Relaxed point defects in Ga7AlO12 (P-1)

Each is one defect in a periodic cell, named by the atoms that it adds and removes. Nearby atoms may have rearranged, and its site needn't be the most stable one. Unless it was free, the lattice is the bulk crystal's, which may come from another functional.

One interstitial Fe atom (Al6FeGa42O72, charge +3, atomic moments summing to 4.8 μB), loosely relaxed in r2SCAN:
121
Lattice="-5.3663 1.8145 7.8772 -6.663 5.2165 -7.8956 -10.4101 -6.9908 -0.017" pbc="T T T"
O -11.128 1.012 -6.919
Ga -10.655 2.681 -6.325
Al -12.559 0.037 -6.233
O -13.698 1.669 -6.176
O -14.173 -0.84 -5.766
Ga -17.389 -1.888 -5.65
Ga -15.435 0.802 -5.64
O -8.89 2.357 -5.599
O -11.647 3.297 -4.951
O -9.611 -0.375 -4.864
O -16.846 -0.289 -4.924
Ga -14.01 -2.065 -4.366
O -12.245 0.537 -4.448
Ga -13.123 2.256 -4.258
Ga -5.578 2.235 -4.208
O -6.84 3.826 -4.243
O -14.814 1.36 -3.754
O -7.331 1.295 -3.736
Ga -18.013 0.314 -3.64
Ga -8.546 2.971 -3.641
O -12.427 -2.337 -3.473
Ga -10.702 0.282 -3.527
O -9.45 4.671 -3.541
O -15.187 -1.509 -3.055
O -7.758 -1.425 -3.076
O -10.026 1.918 -2.977
O -2.567 1.941 -2.974
Ga -14.612 0.11 -2.389
O -12.788 2.787 -2.397
O -5.273 2.766 -2.417
Ga -16.616 -2.53 -2.291
Ga -9.153 -2.527 -2.279
O -17.894 -0.907 -2.208
Ga -7.161 0.1 -2.248
O -10.468 -0.908 -2.14
O -7.93 3.571 -1.797
Al -9.111 5.195 -1.801
O -10.903 -3.405 -1.727
Al -12.089 -1.831 -1.672
Ga -14.041 -4.447 -1.619
O -20.424 -0.161 -1.619
O -12.998 -0.173 -1.565
Ga -11.126 2.582 -1.634
O -5.517 -0.196 -1.54
O -15.761 0.671 -1.054
O -10.504 4.211 -1.065
O -13.507 -2.809 -0.98
O -6.001 -2.838 -0.963
O -8.355 0.762 -1.033
O -13.35 5.097 -0.579
O -8.796 -1.977 -0.467
Ga -10.747 -4.664 -0.367
O -16.335 -2.034 -0.42
Ga -17.247 -0.311 -0.373
Ga -15.389 2.315 -0.411
Ga -7.814 2.38 -0.353
Ga -9.775 -0.329 -0.3
Ga -2.317 -0.273 -0.341
O -18.459 1.333 -0.223
O -3.523 1.333 -0.187
O -11.03 1.4 -0.156
O -19.021 -1.363 0.15
O -11.486 -1.27 0.181
O -3.979 -1.328 0.163
Ga -20.202 0.517 0.19
Ga -7.19 -2.303 0.345
Ga -12.694 0.34 0.268
Ga -5.233 0.39 0.285
O -9.099 -4.874 0.391
Ga -14.669 -2.292 0.356
O -6.198 2.074 0.451
O -13.699 2.153 0.495
Ga -10.388 4.724 0.705
Fe -13.122 3.966 0.752
O -11.906 -4.13 0.946
O -9.003 3.061 0.949
O -11.188 6.371 0.915
O -6.653 -0.678 1.031
O -14.192 -0.624 1.024
O -17.053 0.145 1.514
O -1.961 0.201 1.509
O -9.451 0.287 1.519
Al -13.294 -5.14 1.64
Ga -11.35 -2.502 1.588
Ga -18.449 -2.409 1.614
O -14.466 -3.554 1.716
Al -10.39 1.847 1.656
O -11.505 3.52 1.653
O -4.524 0.929 2.14
O -12.051 0.943 2.186
Ga -15.45 -0.208 2.325
Ga -7.82 -0.06 2.303
Ga -5.743 2.524 2.309
O -16.932 -2.684 2.427
O -9.708 -2.719 2.377
Ga -13.406 2.208 2.619
O -19.918 -1.881 2.697
O -12.47 -1.891 2.904
O -7.289 1.572 2.966
O -12.955 -4.668 3.42
O -10.07 2.37 3.408
Ga -4.412 -0.274 3.549
Ga -13.882 -2.977 3.65
Ga -11.903 -0.317 3.623
O -7.696 -1.296 3.704
O -15.131 -1.315 3.771
O -15.57 -3.889 4.17
Ga -9.395 -2.219 4.222
Ga -16.802 -2.237 4.328
Ga -8.459 2.109 4.275
O -10.303 -0.52 4.45
O -5.604 0.304 4.816
O -10.801 -3.296 4.968
O -13.562 -2.397 5.479
Ga -7.066 -0.718 5.507
Ga -5.025 1.862 5.589
O -8.349 0.904 5.68
O -8.768 -1.617 6.158
Al -9.955 -0.021 6.224
Ga -11.932 -2.648 6.257
O -16.633 -4.45 6.784
